Relaxed structures: Fm-3m Pd(100) on P4mm BaTiO3(100)

2 cells of Pd(100) on 1 of BaTiO3(100), with [010] along [010]; the film is strained by +3.6% and +2.0% in the plane and −4.4% along its normal. The learned potential PET-MAD placed the film on the substrate, for up to three pairs of terminations. DFT then relaxed up to 6 Å on each side of the interface, with the rest of the substrate held and the rest of the film rigid, and the same atoms of each slab alone.

The interface (5 Ba, 15 O, 12 Pd and 5 Ti atoms), relaxed in r2SCAN+rVV10:
37
Lattice="3.9762 0 0 0 4.0379 0 0 0 43.2" pbc="T T F"
O 1.981 1.968 7.011
Ba 0.01 0.02 7.056
O 3.968 1.98 8.922
Ti 2.004 2.074 8.904
O 1.986 3.969 8.914
Ba 0.004 0.014 10.961
O 1.986 1.972 10.951
O 0 1.974 12.922
Ti 1.988 2.087 12.922
O 1.988 3.953 12.922
Ba 0 0.013 14.91
O 1.988 1.974 14.91
O 0 1.974 16.898
Ti 1.988 2.087 16.898
O 1.988 3.953 16.898
Ba 0 0.013 18.886
O 1.988 1.974 18.886
O 0.03 1.972 20.872
Ti 1.943 2.093 20.864
O 1.998 3.946 20.871
Ba 3.968 0.002 22.882
O 1.995 1.979 22.862
O 0.006 1.967 24.794
Ti 1.981 2.056 24.806
O 1.989 3.958 24.791
Pd 1.958 0.136 26.9
Pd 3.945 2.141 26.901
Pd 3.953 0.083 28.809
Pd 1.966 2.1 28.824
Pd 1.966 0.073 30.657
Pd 3.954 2.093 30.659
Pd 3.955 0.071 32.499
Pd 1.967 2.09 32.499
Pd 1.967 0.071 34.34
Pd 3.956 2.09 34.34
Pd 3.956 0.071 36.172
Pd 1.968 2.09 36.172

The strained slab of Fm-3m Pd(100) alone (12 Pd atoms), relaxed in r2SCAN+rVV10:
12
Lattice="3.9762 0 0 0 4.0379 0 0 0 22.4" pbc="T T F"
Pd 1.962 0.078 6.619
Pd 3.949 2.097 6.619
Pd 3.949 0.077 8.461
Pd 1.961 2.096 8.461
Pd 1.961 0.075 10.289
Pd 3.949 2.094 10.289
Pd 3.949 0.074 12.122
Pd 1.961 2.094 12.122
Pd 1.961 0.075 13.963
Pd 3.949 2.094 13.963
Pd 3.95 0.075 15.795
Pd 1.962 2.094 15.795

The interface (5 Ba, 15 O, 12 Pd and 5 Ti atoms), relaxed in r2SCAN+rVV10:
37
Lattice="3.9762 0 0 0 4.0379 0 0 0 43.2" pbc="T T F"
O 0.096 1.929 6.738
O 2.035 3.887 6.76
Ti 1.912 2.096 6.87
Ba 3.957 0.009 8.67
O 2.011 1.966 8.75
O 0.048 1.962 10.738
O 2.007 3.935 10.74
Ti 1.919 2.101 10.755
Ba 0 0.013 12.723
O 1.988 1.974 12.723
O 0 1.974 14.711
Ti 1.988 2.087 14.711
O 1.988 3.953 14.711
Ba 0 0.013 16.699
O 1.988 1.974 16.699
O 0 1.974 18.688
Ti 1.988 2.087 18.688
O 1.988 3.953 18.688
Ba 3.973 0.011 20.659
O 1.991 1.976 20.674
O 0.012 1.983 22.666
Ti 1.968 2.074 22.692
O 1.991 3.965 22.666
Ba 3.969 0.004 24.542
O 1.992 1.986 24.646
Pd 1.989 1.997 26.92
Pd 0.001 4.012 27.344
Pd 0.001 1.993 29.046
Pd 1.989 4.012 29.058
Pd 1.989 1.993 30.904
Pd 0.001 4.012 30.878
Pd 0.001 1.993 32.73
Pd 1.989 4.012 32.73
Pd 1.989 1.994 34.571
Pd 0.001 4.013 34.571
Pd 0.001 1.993 36.403
Pd 1.989 4.012 36.403

The slab of P4mm BaTiO3(100) alone (5 Ba, 15 O and 5 Ti atoms), relaxed in r2SCAN+rVV10:
25
Lattice="3.9762 0 0 0 4.0379 0 0 0 32" pbc="T T F"
O 0.096 1.929 7.072
O 2.035 3.887 7.093
Ti 1.912 2.096 7.204
Ba 3.957 0.009 9.004
O 2.011 1.966 9.084
O 0.048 1.962 11.071
Ti 1.919 2.101 11.089
O 2.007 3.935 11.074
Ba 0 0.013 13.057
O 1.988 1.974 13.057
O 0 1.974 15.045
Ti 1.988 2.087 15.045
O 1.988 3.953 15.045
Ba 0 0.013 17.033
O 1.988 1.974 17.033
O 0 1.974 19.021
Ti 1.988 2.087 19.021
O 1.988 3.953 19.021
Ba 3.975 0.011 20.981
O 1.99 1.974 20.999
O 0.006 1.985 23.02
Ti 1.978 2.072 23.04
O 1.99 3.973 23.026
Ba 3.972 0.018 24.887
O 1.993 1.971 24.936
